Relaxed point defects in Ti3AlC2 (P63/mmc)

Each is one defect in a periodic cell, named by the atoms that it adds and removes. Nearby atoms may have rearranged, and its site needn't be the most stable one. Unless it was free, the lattice is the bulk crystal's, which may come from another functional.

Si in place of one C atom (Al18C35SiTi54), relaxed in PBEsol:
108
Lattice="-9.1513 0 0 4.5756 -7.9252 0 0 0 18.503" pbc="T T T"
Ti -4.576 -7.924 0.002
Ti -1.527 -7.924 0.006
Ti 1.527 -7.924 0.006
Ti -6.099 -5.284 0.002
Ti -3.052 -5.284 0.002
Ti 0 -5.283 0.007
Ti -4.576 -2.644 0.006
Ti -1.525 -2.642 0.007
Ti 1.525 -2.642 0.007
C -3.051 -7.044 1.281
C 0 -7.044 1.283
C 3.051 -7.044 1.281
C -4.576 -4.403 1.281
C -1.526 -4.403 1.282
C 1.526 -4.403 1.282
C -6.101 -1.761 1.283
C -3.05 -1.761 1.283
C 0 -1.761 1.282
Ti -4.576 -6.164 2.345
Ti -1.526 -6.164 2.347
Ti 1.526 -6.164 2.347
Ti -6.1 -3.523 2.347
Ti -3.051 -3.523 2.347
Ti 0 -3.522 2.347
Ti -7.627 -0.88 2.347
Ti -4.576 -0.881 2.346
Ti -1.525 -0.88 2.347
Al -4.576 -7.919 4.619
Al -6.095 -5.287 4.619
Al -3.056 -5.287 4.619
Al 0 -5.287 4.612
Al -7.623 -2.64 4.612
Al -4.576 -2.636 4.614
Al -1.528 -2.64 4.612
Al -6.096 -0.003 4.614
Al -3.055 -0.003 4.614
Ti -4.576 -6.164 6.912
Ti -1.518 -6.175 6.878
Ti 1.518 -6.175 6.878
Ti -6.095 -3.511 6.878
Ti -3.056 -3.511 6.878
Ti 0 -3.522 6.867
Ti -7.613 -0.881 6.878
Ti -4.576 -0.881 6.885
Ti -1.538 -0.881 6.878
C -1.515 -4.397 7.936
C 1.515 -4.397 7.936
C 0 -1.773 7.936
C -3.043 -7.049 7.955
C 0 -7.047 7.957
C 3.043 -7.049 7.955
C -4.576 -4.394 7.955
C -6.099 -1.76 7.957
C -3.053 -1.76 7.957
Ti 0 -5.286 9.238
Ti -2.963 -5.233 9.192
Ti 2.963 -5.233 9.192
Ti -7.624 -2.64 9.238
Ti -4.576 -2.627 9.236
Ti -1.527 -2.64 9.238
Ti 0 -0.102 9.192
Ti -6.088 -0.007 9.236
Ti -3.063 -0.007 9.236
C -1.503 -6.164 10.519
C 1.503 -6.164 10.519
C -6.112 -3.503 10.519
C -3.04 -3.503 10.519
C 0 -3.522 10.522
C -7.615 -0.899 10.519
C -4.576 -0.881 10.517
C -1.536 -0.899 10.519
Si -4.576 -6.164 10.654
Ti 0 -7.05 11.597
Ti -1.523 -4.402 11.59
Ti 1.523 -4.402 11.59
Ti -6.096 -1.758 11.597
Ti -3.055 -1.758 11.597
Ti 0 -1.763 11.59
Ti -2.85 -7.16 11.719
Ti 2.85 -7.16 11.719
Ti -4.576 -4.172 11.719
Al -3.028 -5.271 13.891
Al 0 -5.289 13.876
Al 3.028 -5.271 13.891
Al -7.621 -2.639 13.876
Al -4.576 -2.58 13.933
Al -1.53 -2.639 13.876
Al -6.047 -0.031 13.933
Al -3.104 -0.031 13.933
Al 0 -0.026 13.891
Ti -3.05 -7.045 16.154
Ti 0 -7.044 16.175
Ti 3.05 -7.045 16.154
Ti -4.576 -4.402 16.154
Ti -1.523 -4.402 16.167
Ti 1.523 -4.402 16.167
Ti -6.102 -1.762 16.175
Ti -3.05 -1.762 16.175
Ti 0 -1.764 16.167
C -4.576 -6.164 17.221
C -1.528 -6.163 17.23
C 1.528 -6.163 17.23
C -6.1 -3.525 17.23
C -3.051 -3.525 17.23
C 0 -3.522 17.233
C -7.628 -0.879 17.23
C -4.576 -0.881 17.239
C -1.523 -0.879 17.23
